Relaxed point defects in Ag2HgSnTe2Se2 (C2)

Each is one defect in a periodic cell, named by the atoms that it adds and removes. Nearby atoms may have rearranged, and its site needn't be the most stable one. Unless it was free, the lattice is the bulk crystal's, which may come from another functional.

Hg in place of one Se atom (Ag12Hg7Se11Sn6Te12, charge +2), relaxed in r2SCAN+rVV10:
48
Lattice="-4.243 9.314 -5.6237 4.243 9.314 5.6237 5.4259 0 -11.124" pbc="T T T"
Hg 2.208 11.088 -14.868
Ag 2.673 6.037 -12.789
Ag 3.06 12.474 -12.493
Te 0.71 7.834 -12.031
Hg 5.417 9.494 -11.099
Hg 5.344 15.68 -11.031
Te 3.084 4.693 -10.414
Te 3.103 10.856 -10.345
Ag 1.102 9.03 -9.614
Se -0.85 10.783 -9.203
Se 6.099 7.733 -9.122
Se 6.122 13.871 -9.146
Sn 4.028 0.219 -8.425
Sn 4.051 6.378 -8.391
Sn 4.059 12.583 -8.345
Se 2.005 7.703 -7.582
Se 2.043 14.003 -7.6
Ag 0.071 12.316 -7.351
Ag -0.059 6.138 -7.094
Ag 6.859 9.011 -7.001
Te 4.928 4.53 -6.486
Te -2.082 7.882 -6.263
Te 4.991 10.94 -6.286
Hg 2.613 3.203 -5.56
Hg 2.743 9.438 -5.584
Hg 2.72 15.699 -5.509
Te 0.491 11.048 -4.929
Te 0.388 4.681 -4.814
Te 7.283 7.706 -4.67
Ag 5.288 5.781 -4.098
Ag -1.156 9.113 -4.019
Ag 5.352 12.239 -3.878
Se 3.439 7.635 -3.625
Se 3.444 14.012 -3.51
Sn 1.325 0.198 -2.763
Sn 1.344 6.378 -2.829
Sn 1.402 12.636 -2.793
Se -0.595 14.115 -2.151
Se -0.697 7.686 -1.962
Se 6.186 10.774 -1.948
Ag 4.187 9.099 -1.65
Te 2.277 4.681 -0.81
Te 2.253 10.903 -0.789
Hg -0.151 3.448 -0.381
Te 4.694 7.878 0.762
Ag 2.658 6.133 1.457
Ag 2.695 12.161 1.623
Se 3.435 10.723 3.647

Hg in place of one Se atom (Ag12Hg7Se11Sn6Te12, charge -2), relaxed in r2SCAN+rVV10:
48
Lattice="-4.243 9.314 -5.6237 4.243 9.314 5.6237 5.4259 0 -11.124" pbc="T T T"
Hg 2.899 10.901 -14.046
Ag 2.587 6.146 -12.712
Te 0.58 7.929 -12.107
Ag 3.16 12.937 -12.142
Hg 5.302 9.462 -11.137
Hg 5.367 15.892 -10.846
Hg 5.374 2.501 -10.576
Te 3.199 4.721 -10.458
Te 3.087 10.964 -10.29
Ag 1.089 9.032 -9.689
Se -0.883 10.793 -9.239
Se 6.026 7.719 -9.122
Se 6.098 13.952 -9.111
Sn 4.126 0.637 -8.507
Sn 3.95 6.37 -8.428
Sn 4.048 12.632 -8.268
Se 2.015 7.832 -7.577
Se 1.965 13.958 -7.596
Ag -0.204 12.443 -7.33
Ag -0.036 6.208 -7.134
Ag 7.076 8.978 -7.125
Te 4.795 4.533 -6.481
Te -2.055 7.966 -6.326
Te 5.166 10.961 -6.342
Hg 2.445 3.103 -5.665
Hg 2.731 15.715 -5.575
Hg 2.947 9.467 -5.517
Te 0.696 11.107 -5.027
Te 0.393 4.786 -4.817
Te 7.266 7.886 -4.654
Ag -0.804 9.068 -4.158
Ag 5.419 5.829 -4.148
Ag 5.4 12.38 -3.99
Se 3.468 7.62 -3.647
Se 3.416 14.028 -3.504
Sn 1.263 0.2 -2.86
Sn 1.38 12.652 -2.791
Sn 1.433 6.308 -2.697
Se -0.449 14.319 -2.095
Se -0.683 7.663 -2.028
Se 5.999 10.799 -2.021
Ag 4.184 8.983 -1.583
Te 2.171 10.849 -0.817
Te 1.858 4.442 -0.707
Te 4.611 7.747 0.796
Ag 2.53 5.964 1.422
Ag 2.647 12.26 1.496
Se 3.463 10.813 3.491

Hg in place of one Se atom (Ag12Hg7Se11Sn6Te12, charge +1, atomic moments summing to 0.7 μB), relaxed in r2SCAN+rVV10:
48
Lattice="-4.243 9.314 -5.6237 4.243 9.314 5.6237 5.4259 0 -11.124" pbc="T T T"
Hg 2.358 11.231 -14.882
Ag 2.654 5.996 -12.765
Ag 3.084 12.491 -12.43
Te 0.706 7.845 -12.055
Hg 5.368 9.495 -11.105
Hg 5.322 15.748 -11.003
Te 3.095 4.652 -10.394
Te 3.06 10.839 -10.307
Ag 1.045 8.975 -9.603
Se -0.854 10.796 -9.212
Se 6.134 13.879 -9.174
Se 6.074 7.715 -9.128
Sn 4.094 0.343 -8.462
Sn 4.039 6.353 -8.379
Sn 4.066 12.606 -8.362
Se 2.003 7.691 -7.564
Se 2.058 14.014 -7.604
Ag 0.087 12.311 -7.355
Ag -0.08 6.126 -7.088
Ag 6.884 8.977 -7.015
Te 4.902 4.499 -6.477
Te -2.076 7.901 -6.271
Te 5.038 10.957 -6.33
Hg 2.562 3.147 -5.642
Hg 2.783 9.475 -5.621
Hg 2.744 15.732 -5.516
Te 0.536 11.052 -4.924
Te 0.385 4.672 -4.81
Te 7.268 7.742 -4.639
Ag 5.278 5.787 -4.109
Ag -1.129 9.116 -4.03
Ag 5.319 12.209 -3.891
Se 3.424 7.65 -3.661
Se 3.437 14.002 -3.507
Sn 1.338 6.405 -2.852
Sn 1.324 0.212 -2.772
Sn 1.403 12.632 -2.769
Se -0.574 14.128 -2.107
Se -0.726 7.673 -1.971
Se 6.123 10.724 -1.957
Ag 4.169 9.008 -1.606
Te 2.303 4.722 -0.854
Te 2.233 10.857 -0.786
Hg -0.105 3.474 -0.358
Te 4.677 7.83 0.822
Ag 2.615 6.077 1.489
Ag 2.691 12.134 1.612
Se 3.448 10.738 3.664

Hg in place of one Se atom (Ag12Hg7Se11Sn6Te12, charge -1, atomic moments summing to 0.7 μB), relaxed in r2SCAN+rVV10:
48
Lattice="-4.243 9.314 -5.6237 4.243 9.314 5.6237 5.4259 0 -11.124" pbc="T T T"
Hg 2.93 10.947 -14.073
Ag 2.592 6.193 -12.831
Te 0.674 8.06 -12.228
Ag 3.173 12.917 -12.066
Hg 5.32 9.509 -11.094
Hg 5.328 15.858 -10.843
Hg 5.194 2.634 -10.52
Te 3.138 4.816 -10.516
Te 3.074 10.952 -10.229
Ag 1.073 8.969 -9.702
Se -0.874 10.766 -9.212
Se 6.055 7.713 -9.126
Se 6.085 13.897 -9.124
Sn 4.026 0.637 -8.675
Sn 3.976 6.382 -8.415
Sn 4.039 12.62 -8.209
Se 2.027 7.818 -7.572
Se 2.005 14.038 -7.565
Ag -0.116 12.462 -7.365
Ag -0.041 6.218 -7.152
Ag 7.091 9.008 -7.134
Te 4.794 4.459 -6.547
Te -2.075 7.94 -6.267
Te 5.128 10.918 -6.296
Hg 2.448 3.052 -5.639
Hg 2.804 15.887 -5.6
Hg 2.942 9.373 -5.425
Te 0.736 11.115 -5.036
Te 0.385 4.746 -4.855
Te 7.198 7.829 -4.695
Ag 5.385 5.706 -4.196
Ag -0.771 9.076 -4.149
Ag 5.408 12.429 -4.003
Se 3.443 7.484 -3.552
Se 3.415 14.087 -3.556
Sn 1.271 0.194 -2.79
Sn 1.401 12.686 -2.812
Sn 1.359 6.199 -2.677
Se 5.985 10.807 -2.057
Se -0.477 14.283 -2.096
Se -0.644 7.678 -2.008
Ag 4.167 8.995 -1.588
Te 2.18 10.874 -0.837
Te 1.916 4.381 -0.653
Te 4.635 7.79 0.814
Ag 2.561 5.984 1.421
Ag 2.67 12.225 1.507
Se 3.485 10.843 3.555

Hg in place of one Te atom (Ag12Hg7Se12Sn6Te11, charge +2), loosely relaxed in r2SCAN+rVV10:
48
Lattice="-4.243 9.314 -5.6237 4.243 9.314 5.6237 5.4259 0 -11.124" pbc="T T T"
Se 1.726 10.956 -14.691
Ag 2.746 6.16 -12.922
Ag 2.831 12.176 -12.738
Te 0.702 7.802 -11.984
Hg 5.337 3.402 -11.16
Hg 5.38 9.497 -11.091
Hg 5.437 15.639 -11.076
Te 3.128 4.909 -10.432
Te 3.092 10.933 -10.356
Ag 1.116 9.077 -9.628
Se 6.172 7.71 -9.158
Se 6.182 13.865 -9.151
Se -0.8 10.766 -9.04
Sn 3.983 0.167 -8.353
Sn 4.14 6.396 -8.308
Sn 4.122 12.584 -8.322
Se 2.112 7.816 -7.61
Se 2.065 13.908 -7.556
Ag 7 9.215 -7.27
Ag 0.059 6.226 -7.243
Ag 0.091 12.246 -7.094
Te -1.998 7.855 -6.298
Te 5.012 10.917 -6.296
Hg 4.928 4.572 -6.096
Hg 2.701 9.56 -5.568
Hg 2.719 15.646 -5.47
Hg 2.532 2.989 -5.354
Te 0.482 4.799 -4.911
Te 7.404 7.866 -4.89
Te 0.419 10.911 -4.749
Ag -1.716 9.288 -3.953
Ag 5.493 12.368 -4.019
Ag 5.556 6.199 -3.752
Se 3.425 7.667 -3.673
Se 3.419 13.943 -3.492
Sn 1.376 6.4 -2.763
Sn 1.299 0.154 -2.727
Sn 1.351 12.606 -2.747
Se -0.665 7.787 -2.063
Se 6.215 10.896 -1.99
Se -0.738 13.955 -2.008
Ag 4.283 9.092 -1.676
Te 2.278 4.682 -0.766
Te 2.264 10.835 -0.783
Te 4.696 7.857 0.768
Ag 2.8 12.237 1.493
Ag 2.761 6.048 1.568
Se 3.552 10.91 3.6

Hg in place of one Te atom (Ag12Hg7Se12Sn6Te11, charge -2), relaxed in r2SCAN+rVV10:
48
Lattice="-4.243 9.314 -5.6237 4.243 9.314 5.6237 5.4259 0 -11.124" pbc="T T T"
Se 1.778 11.146 -14.618
Ag 2.609 6.035 -12.822
Ag 2.959 12.2 -12.638
Te 0.754 8.003 -12.181
Hg 5.379 3.395 -11.143
Hg 5.429 15.604 -11.098
Te 3.113 4.826 -10.409
Te 3.03 10.909 -10.295
Ag 0.935 9.029 -9.637
Se 6.067 7.877 -9.316
Se -0.958 10.781 -9.163
Se 6.211 13.803 -9.185
Sn 4.12 12.585 -8.329
Sn 4.306 6.26 -8.23
Se 2.04 7.632 -7.75
Se 2.104 13.801 -7.286
Ag -0.053 12.16 -7.178
Ag -0.031 6.096 -7.055
Ag 6.92 8.986 -7.116
Te 5.009 10.904 -6.276
Te -2.03 7.852 -6.241
Hg 2.627 9.462 -5.961
Hg 5.586 5.02 -5.867
Hg 3.332 3.5 -5.588
Hg 2.917 15.88 -5.477
Te 7.141 7.289 -4.96
Te 0.637 4.607 -4.854
Te 0.466 10.854 -4.809
Ag -1.792 9.371 -3.917
Ag 5.482 12.249 -3.897
Se 3.309 7.8 -3.632
Se 3.478 14.01 -3.532
Ag 5.155 6.123 -3.187
Sn 8.076 9.596 -3.061
Sn 1.27 6.417 -2.864
Sn 1.411 12.64 -2.883
Sn 1.29 0.126 -2.736
Se -0.786 7.752 -2.092
Se -0.673 13.97 -2.143
Se 6.249 10.976 -1.792
Ag 4.351 9.162 -1.626
Te 2.257 4.767 -0.847
Te 2.245 10.943 -0.837
Hg -0.09 9.584 -0.129
Te 4.71 7.792 0.788
Ag 2.567 6.12 1.55
Ag 2.903 12.156 1.577
Se 3.483 10.752 3.694

Hg in place of one Te atom (Ag12Hg7Se12Sn6Te11, charge +1, atomic moments summing to 0.7 μB), relaxed in r2SCAN+rVV10:
48
Lattice="-4.243 9.314 -5.6237 4.243 9.314 5.6237 5.4259 0 -11.124" pbc="T T T"
Se 1.74 10.97 -14.704
Ag 2.805 6.099 -12.873
Ag 2.878 12.174 -12.75
Te 0.744 7.79 -12.017
Hg 5.298 3.418 -11.167
Hg 5.381 9.503 -11.089
Hg 5.427 15.644 -11.077
Te 3.125 4.913 -10.375
Te 3.096 10.943 -10.35
Ag 1.104 9.078 -9.652
Se 6.151 7.741 -9.191
Se -0.817 10.755 -9.051
Se 6.177 13.881 -9.147
Sn 4.006 0.181 -8.344
Sn 4.112 12.6 -8.332
Sn 4.222 6.324 -8.177
Se 2.089 7.759 -7.66
Se 2.07 13.918 -7.515
Ag 6.954 9.214 -7.268
Ag 0.029 6.191 -7.23
Ag 0.075 12.253 -7.126
Te -2.006 7.857 -6.304
Te 4.978 10.923 -6.299
Hg 4.998 4.471 -5.915
Hg 2.652 9.49 -5.685
Hg 2.747 15.698 -5.463
Hg 2.545 3.025 -5.359
Te 0.467 4.795 -4.888
Te 7.399 7.881 -4.883
Te 0.433 10.927 -4.773
Ag -1.695 9.304 -3.972
Ag 5.501 12.34 -4.015
Ag 5.568 6.218 -3.708
Se 3.427 7.69 -3.682
Se 3.426 13.944 -3.513
Sn 1.379 6.42 -2.781
Sn 1.35 12.625 -2.768
Sn 1.291 0.161 -2.736
Se -0.663 7.798 -2.079
Se 6.226 10.889 -1.976
Se -0.738 13.99 -2.044
Ag 4.273 9.103 -1.673
Te 2.258 4.684 -0.793
Te 2.255 10.863 -0.804
Te 4.699 7.859 0.767
Ag 2.711 6.066 1.53
Ag 2.785 12.219 1.503
Se 3.539 10.898 3.608

Hg in place of one Ag atom (Ag11Hg7Se12Sn6Te12, charge +1), loosely relaxed in r2SCAN+rVV10:
48
Lattice="-4.243 9.314 -5.6237 4.243 9.314 5.6237 5.4259 0 -11.124" pbc="T T T"
Se 1.874 10.898 -14.742
Ag 2.752 5.995 -12.734
Ag 2.809 12.225 -12.699
Te 0.77 7.82 -11.963
Hg 5.438 9.614 -11.052
Hg 5.371 15.713 -11.061
Te 3.128 4.715 -10.339
Te 3.114 10.934 -10.313
Ag 1.119 9.095 -9.566
Se 6.12 7.743 -9.156
Se -0.831 10.85 -9.217
Se 6.139 13.933 -9.133
Sn 4.065 0.212 -8.327
Sn 4.069 6.434 -8.349
Sn 4.061 12.654 -8.331
Se 2.003 7.734 -7.55
Se 2.011 13.972 -7.544
Ag 0.091 5.957 -7.158
Ag 0.032 12.246 -7.231
Ag 6.981 9.088 -7.119
Te 5.011 4.719 -6.362
Te -1.987 7.766 -6.446
Te 5.02 10.945 -6.347
Hg 2.717 3.352 -5.573
Hg 2.773 9.481 -5.588
Hg 2.707 15.754 -5.56
Te 0.407 4.697 -4.76
Te 0.503 10.992 -4.83
Te 7.356 7.836 -4.709
Hg -1.541 9.145 -4.059
Ag 5.365 5.982 -3.964
Ag 5.361 12.213 -3.945
Se 3.426 7.747 -3.566
Se 3.405 13.958 -3.566
Sn 1.342 0.263 -2.799
Sn 1.367 6.431 -2.812
Sn 1.367 12.657 -2.726
Se -0.7 7.757 -1.966
Se -0.699 13.974 -1.99
Se 6.268 10.862 -1.927
Ag 4.347 9.09 -1.544
Te 2.296 4.745 -0.793
Te 2.316 10.903 -0.789
Hg -0.014 3.374 -0.07
Te 4.66 7.826 0.862
Ag 2.652 6.004 1.604
Ag 2.653 12.17 1.613
Se 3.524 10.836 3.66

Hg in place of one Sn atom (Ag12Hg7Se12Sn5Te12, charge -2), relaxed in r2SCAN+rVV10:
48
Lattice="-4.243 9.314 -5.6237 4.243 9.314 5.6237 5.4259 0 -11.124" pbc="T T T"
Se 2.03 10.87 -14.71
Ag 2.7 6.012 -12.707
Ag 2.804 12.268 -12.71
Te 0.784 7.852 -11.936
Hg 5.331 9.543 -11.128
Hg 5.367 15.832 -11.109
Te 3.211 4.679 -10.362
Te 3.079 10.966 -10.303
Ag 1.088 9.09 -9.544
Se 6.094 7.751 -9.152
Se -0.851 10.883 -9.206
Se 6.134 13.972 -9.154
Hg 4.072 0.306 -8.337
Sn 4.072 6.394 -8.341
Sn 4.07 12.683 -8.342
Se 2.047 7.747 -7.529
Se 2.007 13.975 -7.533
Ag 0.074 6.001 -7.182
Ag 0.056 12.216 -7.165
Ag 7.035 9.091 -7.128
Te -1.94 7.817 -6.441
Te 5.056 10.971 -6.374
Te 4.936 4.67 -6.33
Hg 2.588 3.232 -5.734
Hg 2.805 9.543 -5.556
Hg 2.78 15.823 -5.573
Te 0.409 4.754 -4.762
Te 0.485 10.898 -4.797
Te 7.361 7.853 -4.739
Ag -1.566 9.092 -4.057
Ag 5.441 6.007 -3.988
Ag 5.361 12.273 -3.967
Se 3.439 7.736 -3.562
Se 3.379 13.974 -3.574
Sn 1.357 0.24 -2.781
Sn 1.357 6.459 -2.781
Sn 1.36 12.628 -2.78
Se -0.723 7.74 -2.002
Se 6.108 10.862 -1.967
Se -0.657 13.981 -1.987
Ag 4.271 9.083 -1.503
Te 2.305 4.755 -0.8
Te 2.228 10.896 -0.762
Hg 0.127 3.224 0.166
Te 4.661 7.812 0.882
Ag 2.636 6.004 1.618
Ag 2.663 12.212 1.607
Se 3.561 10.875 3.648

Sn in place of one Se atom (Ag12Hg6Se11Sn7Te12, charge -2), loosely relaxed in r2SCAN+rVV10:
48
Lattice="-4.243 9.314 -5.6237 4.243 9.314 5.6237 5.4259 0 -11.124" pbc="T T T"
Sn 2.366 10.458 -14.337
Ag 2.77 13.137 -13.339
Ag 2.655 6.032 -12.805
Te 0.456 7.535 -11.951
Te 2.778 10.989 -11.465
Hg 5.174 9.582 -11.238
Hg 5.504 15.745 -10.643
Te 3.175 4.824 -10.364
Hg 5.592 3.34 -10.136
Ag 1.276 9.174 -9.908
Se 5.985 7.905 -9.158
Se -0.822 10.724 -9.201
Se 6.109 13.757 -9.049
Sn 3.88 12.292 -8.613
Sn 3.93 6.573 -8.351
Sn 3.989 0.17 -8.216
Se 1.955 8.029 -7.659
Se 2.025 13.866 -7.559
Ag 0.158 6.106 -7.301
Ag 0.015 12.244 -7.303
Ag 7.057 9.266 -7.195
Te -1.955 7.726 -6.414
Te 4.834 4.878 -6.309
Te 5.097 11.058 -6.295
Hg 2.698 3.139 -5.573
Hg 2.912 9.609 -5.5
Hg 2.408 15.516 -5.458
Te 0.481 4.745 -4.904
Te 7.405 7.893 -4.773
Te 0.557 11.013 -4.835
Ag -1.053 8.91 -4.146
Ag 5.524 6.049 -3.882
Ag 5.601 12.244 -3.866
Se 3.42 7.708 -3.579
Se 3.459 13.843 -3.527
Sn 1.438 6.282 -2.789
Sn 1.299 0.213 -2.698
Sn 1.374 12.623 -2.702
Se -0.614 7.552 -2
Se -0.392 14.334 -2.027
Se 6.085 10.722 -1.845
Ag 4.049 9.059 -1.478
Te 2.214 4.599 -0.761
Te 2.168 10.93 -0.635
Te 4.525 7.845 0.924
Ag 2.423 6.039 1.559
Ag 2.861 12.224 1.75
Se 3.67 10.953 3.866

Sn in place of one Te atom (Ag12Hg6Se12Sn7Te11, charge -2), relaxed in r2SCAN+rVV10:
48
Lattice="-4.243 9.314 -5.6237 4.243 9.314 5.6237 5.4259 0 -11.124" pbc="T T T"
Se 1.887 10.883 -14.649
Ag 2.593 6.072 -12.778
Ag 3.09 11.987 -12.666
Te 0.717 8.035 -12.179
Hg 5.194 15.641 -11.181
Hg 5.509 3.32 -10.928
Te 3.202 4.816 -10.406
Te 3.049 10.864 -10.184
Ag 0.887 9.023 -9.633
Se 6.052 7.895 -9.337
Se 6.114 13.891 -9.168
Se -0.944 10.836 -9.117
Sn 4.169 6.431 -8.311
Sn 4.094 12.601 -8.259
Se 1.993 7.734 -7.644
Se 2.071 13.935 -7.429
Se 2.175 1.917 -7.24
Ag 6.933 9.03 -7.153
Ag 0.049 6.002 -7.085
Ag 0.047 12.207 -7.138
Sn 5.638 4.769 -6.464
Te -2.128 7.691 -6.373
Te 5.06 10.941 -6.21
Hg 2.788 9.383 -5.662
Hg 2.854 15.903 -5.547
Hg 3.18 3.817 -5.376
Te 6.826 7.14 -5.129
Te 0.526 10.832 -4.811
Te 0.492 4.725 -4.705
Ag -1.662 9.146 -4.109
Ag 4.822 5.51 -3.794
Ag 5.559 12.25 -3.813
Se 3.534 14.023 -3.614
Se 3.448 7.782 -3.422
Sn 7.975 9.65 -3.076
Sn 1.514 12.628 -2.912
Sn 1.287 0.175 -2.73
Sn 1.298 6.507 -2.746
Se -0.6 13.859 -2.216
Se -0.789 7.805 -2.036
Ag 4.523 9.393 -1.531
Te 2.277 4.767 -0.798
Te 2.31 11.005 -0.781
Hg -0.074 9.699 -0.181
Te 4.685 7.85 0.797
Ag 2.583 6.142 1.597
Ag 2.742 12.191 1.698
Se 3.497 10.788 3.756

Sn in place of one Te atom (Ag12Hg6Se12Sn7Te11, charge -1, atomic moments summing to 0.7 μB), loosely relaxed in r2SCAN+rVV10:
48
Lattice="-4.243 9.314 -5.6237 4.243 9.314 5.6237 5.4259 0 -11.124" pbc="T T T"
Se 1.775 10.957 -14.687
Ag 2.626 6.044 -12.817
Ag 3.016 12.059 -12.724
Te 0.743 7.958 -12.091
Hg 5.289 15.625 -11.168
Hg 5.41 3.329 -11.118
Te 3.141 4.798 -10.416
Te 3.068 10.901 -10.259
Ag 0.944 9.084 -9.589
Se 6.053 7.881 -9.293
Se -0.936 10.853 -9.164
Se 6.152 13.867 -9.188
Sn 4.175 6.378 -8.326
Sn 4.114 12.592 -8.301
Se 2.013 7.69 -7.659
Se 2.096 13.903 -7.42
Ag 0.025 12.231 -7.173
Ag -0.014 6.054 -7.076
Ag 6.933 8.946 -7.07
Sn 5.675 4.908 -6.349
Te -2.096 7.787 -6.318
Te 5.058 10.923 -6.255
Hg 2.762 9.408 -5.715
Hg 2.829 15.843 -5.513
Hg 3.247 3.851 -5.35
Te 7.016 7.261 -4.908
Te 0.536 4.68 -4.763
Te 0.507 10.861 -4.837
Ag -1.694 9.282 -4.024
Ag 5.513 12.207 -3.838
Ag 4.849 5.582 -3.707
Se 3.526 14.003 -3.579
Se 3.4 7.782 -3.481
Sn 8.043 9.547 -2.924
Sn 1.48 12.628 -2.903
Sn 1.308 0.178 -2.753
Sn 1.271 6.495 -2.786
Se -0.626 13.907 -2.19
Se -0.802 7.801 -2.045
Se 6.397 11.121 -1.678
Ag 4.457 9.328 -1.562
Te 2.25 4.762 -0.812
Te 2.292 10.983 -0.795
Hg -0.056 9.644 -0.153
Te 4.689 7.834 0.788
Ag 2.576 6.133 1.568
Ag 2.79 12.175 1.664
Se 3.47 10.739 3.71

Sn in place of one Ag atom (Ag11Hg6Se12Sn7Te12, charge +3), loosely relaxed in r2SCAN+rVV10:
48
Lattice="-4.243 9.314 -5.6237 4.243 9.314 5.6237 5.4259 0 -11.124" pbc="T T T"
Se 1.94 10.861 -14.769
Ag 2.799 6.08 -12.799
Ag 2.832 12.199 -12.716
Te 0.765 7.777 -11.945
Hg 5.295 15.562 -10.893
Hg 5.487 9.814 -10.845
Te 3.128 4.734 -10.413
Te 3.064 10.954 -10.29
Ag 1.092 9.097 -9.581
Se 6.086 7.751 -9.188
Se -0.824 10.862 -9.204
Se 6.169 13.834 -9.072
Sn 4.062 6.404 -8.386
Sn 4.061 0.112 -8.328
Sn 4.011 12.651 -8.295
Se 1.95 7.657 -7.611
Se 1.955 13.962 -7.521
Ag -0.108 12.312 -7.217
Ag 0.07 5.905 -7.059
Ag 6.806 9.11 -7.118
Te 5.029 4.697 -6.4
Te -2.04 7.746 -6.399
Te 4.98 11.017 -6.261
Hg 2.922 9.262 -5.722
Hg 2.739 3.379 -5.564
Hg 2.687 15.736 -5.577
Te 0.633 11.026 -4.895
Te 7.336 7.82 -4.753
Te 0.378 4.592 -4.708
Sn -1.471 9.302 -4.134
Ag 5.383 5.931 -3.991
Ag 5.346 12.336 -3.881
Se 3.474 7.735 -3.565
Se 3.345 13.999 -3.518
Sn 1.4 6.421 -2.894
Sn 1.339 0.299 -2.817
Sn 1.368 12.675 -2.61
Se -0.71 7.878 -2.095
Se 6.35 10.897 -1.969
Se -0.713 13.984 -1.953
Ag 4.523 9.069 -1.584
Te 2.38 10.807 -0.821
Te 2.283 4.88 -0.746
Hg -0.059 3.492 -0.328
Te 4.673 7.85 0.868
Ag 2.622 12.001 1.62
Ag 2.685 6.082 1.689
Se 3.494 10.759 3.724

Sn in place of one Ag atom (Ag11Hg6Se12Sn7Te12, charge +1), loosely relaxed in r2SCAN+rVV10:
48
Lattice="-4.243 9.314 -5.6237 4.243 9.314 5.6237 5.4259 0 -11.124" pbc="T T T"
Ag 2.832 6.154 -12.918
Ag 2.777 12.15 -12.739
Te 0.79 7.921 -12.085
Hg 5.525 9.564 -10.979
Te 2.992 4.907 -10.417
Te 3.152 10.874 -10.357
Ag 1.1 9.067 -9.606
Se 5.815 1.925 -9.251
Se -0.827 10.851 -9.259
Se 6.142 13.942 -9.167
Se 6.184 7.703 -9.089
Sn 3.962 0.353 -8.385
Sn 4.076 12.63 -8.369
Sn 4.077 6.441 -8.348
Se 1.994 7.736 -7.565
Se 2.016 13.875 -7.483
Ag 0.062 5.964 -7.151
Ag 0.136 12.015 -7.153
Ag 6.92 9.109 -7.049
Te 5.004 4.71 -6.365
Te -1.889 7.935 -6.376
Te 4.967 10.953 -6.306
Hg 2.691 3.364 -5.635
Hg 2.754 9.415 -5.556
Hg 2.766 15.793 -5.61
Te 0.432 4.713 -4.741
Te 7.431 7.808 -4.708
Te 0.385 10.797 -4.694
Ag 5.528 5.877 -3.948
Ag 5.357 12.32 -3.95
Se 3.587 7.682 -3.602
Sn -1.923 9.168 -3.635
Se 3.323 13.982 -3.565
Sn 1.341 0.289 -2.813
Sn 1.603 6.314 -2.791
Sn 1.311 12.624 -2.733
Se -0.725 13.955 -1.955
Se 6.127 10.886 -1.934
Se -0.364 7.595 -1.819
Ag 4.289 9.016 -1.506
Te 2.377 4.554 -0.769
Te 2.337 10.912 -0.79
Hg -0.195 3.65 -0.317
Hg 0.069 15.775 -0.021
Te 4.688 7.782 0.889
Ag 2.671 5.934 1.572
Ag 2.664 12.177 1.606
Se 3.499 10.835 3.652

Sn in place of one Ag atom (Ag11Hg6Se12Sn7Te12, charge +2, atomic moments summing to 0.7 μB), loosely relaxed in r2SCAN+rVV10:
48
Lattice="-4.243 9.314 -5.6237 4.243 9.314 5.6237 5.4259 0 -11.124" pbc="T T T"
Se 1.729 11.034 -14.812
Ag 2.811 6.108 -12.848
Ag 2.795 12.155 -12.716
Te 0.774 7.843 -12.015
Hg 5.398 15.692 -11.02
Hg 5.495 9.678 -10.926
Te 3.071 4.81 -10.41
Te 3.111 10.912 -10.307
Ag 1.095 9.076 -9.597
Se -0.825 10.85 -9.234
Se 6.14 7.724 -9.143
Se 6.157 13.9 -9.125
Sn 4.076 6.42 -8.366
Sn 3.989 0.218 -8.346
Sn 4.047 12.652 -8.331
Se 1.991 7.714 -7.584
Se 1.991 13.93 -7.5
Ag -0.044 12.231 -7.216
Ag 0.128 5.939 -7.055
Ag 6.874 9.095 -7.087
Te -1.971 7.803 -6.46
Te 5.001 4.681 -6.394
Te 5.015 11.006 -6.289
Hg 2.705 3.37 -5.575
Hg 2.868 9.363 -5.64
Hg 2.735 15.75 -5.576
Te 0.542 10.953 -4.84
Te 0.39 4.629 -4.691
Te 7.356 7.799 -4.727
Ag 5.431 5.874 -3.977
Sn -1.606 9.29 -3.956
Ag 5.349 12.337 -3.909
Se 3.503 7.677 -3.604
Se 3.361 14.018 -3.507
Sn 1.326 0.29 -2.848
Sn 1.469 6.364 -2.819
Sn 1.356 12.661 -2.678
Se -0.545 7.749 -1.924
Se 6.226 10.895 -1.944
Se -0.72 13.942 -1.935
Ag 4.385 9.052 -1.602
Te 2.347 10.858 -0.823
Te 2.308 4.742 -0.711
Hg -0.122 3.503 -0.263
Te 4.678 7.83 0.827
Ag 2.601 12.064 1.605
Ag 2.73 6.035 1.681
Se 3.492 10.791 3.677

Sn in place of one Hg atom (Ag12Hg5Se12Sn7Te12, charge +2), loosely relaxed in r2SCAN+rVV10:
48
Lattice="-4.243 9.314 -5.6237 4.243 9.314 5.6237 5.4259 0 -11.124" pbc="T T T"
Se 1.888 10.9 -14.764
Ag 2.746 6.002 -12.726
Ag 2.863 12.255 -12.729
Te 0.768 7.866 -11.979
Te 3.217 4.683 -10.35
Te 3.111 10.928 -10.357
Ag 1.124 9.112 -9.559
Se 6.168 7.775 -9.16
Se -0.813 10.88 -9.181
Se 6.085 13.972 -9.122
Sn 3.996 0.198 -8.362
Sn 4.022 12.658 -8.359
Sn 4.145 6.485 -8.279
Se 2.026 7.721 -7.567
Se 1.983 13.998 -7.551
Ag 0.076 5.986 -7.149
Ag 6.969 9.13 -7.094
Ag 0.113 12.192 -7.14
Te 5.026 4.681 -6.362
Te -1.932 7.807 -6.377
Te 4.973 10.94 -6.375
Hg 2.715 3.337 -5.563
Hg 2.713 9.523 -5.562
Hg 2.712 15.762 -5.558
Te 0.405 4.687 -4.772
Te 7.368 7.801 -4.744
Te 0.451 10.935 -4.745
Ag 5.345 5.984 -3.988
Ag -1.549 9.126 -4.017
Ag 5.352 12.199 -3.985
Se 3.405 7.721 -3.558
Se 3.456 13.989 -3.582
Sn 1.436 0.199 -2.76
Sn 1.286 6.484 -2.844
Sn 1.413 12.658 -2.769
Se -0.74 7.767 -1.959
Se -0.645 13.987 -2.016
Se 6.243 10.875 -1.941
Ag 4.304 9.109 -1.563
Te 2.226 4.675 -0.788
Te 2.321 10.929 -0.769
Sn 0.008 3.138 0.001
Hg 0.003 9.595 -0.002
Hg 0.006 15.737 0
Te 4.658 7.867 0.859
Ag 2.662 6.003 1.586
Ag 2.592 12.244 1.609
Se 3.543 10.894 3.65
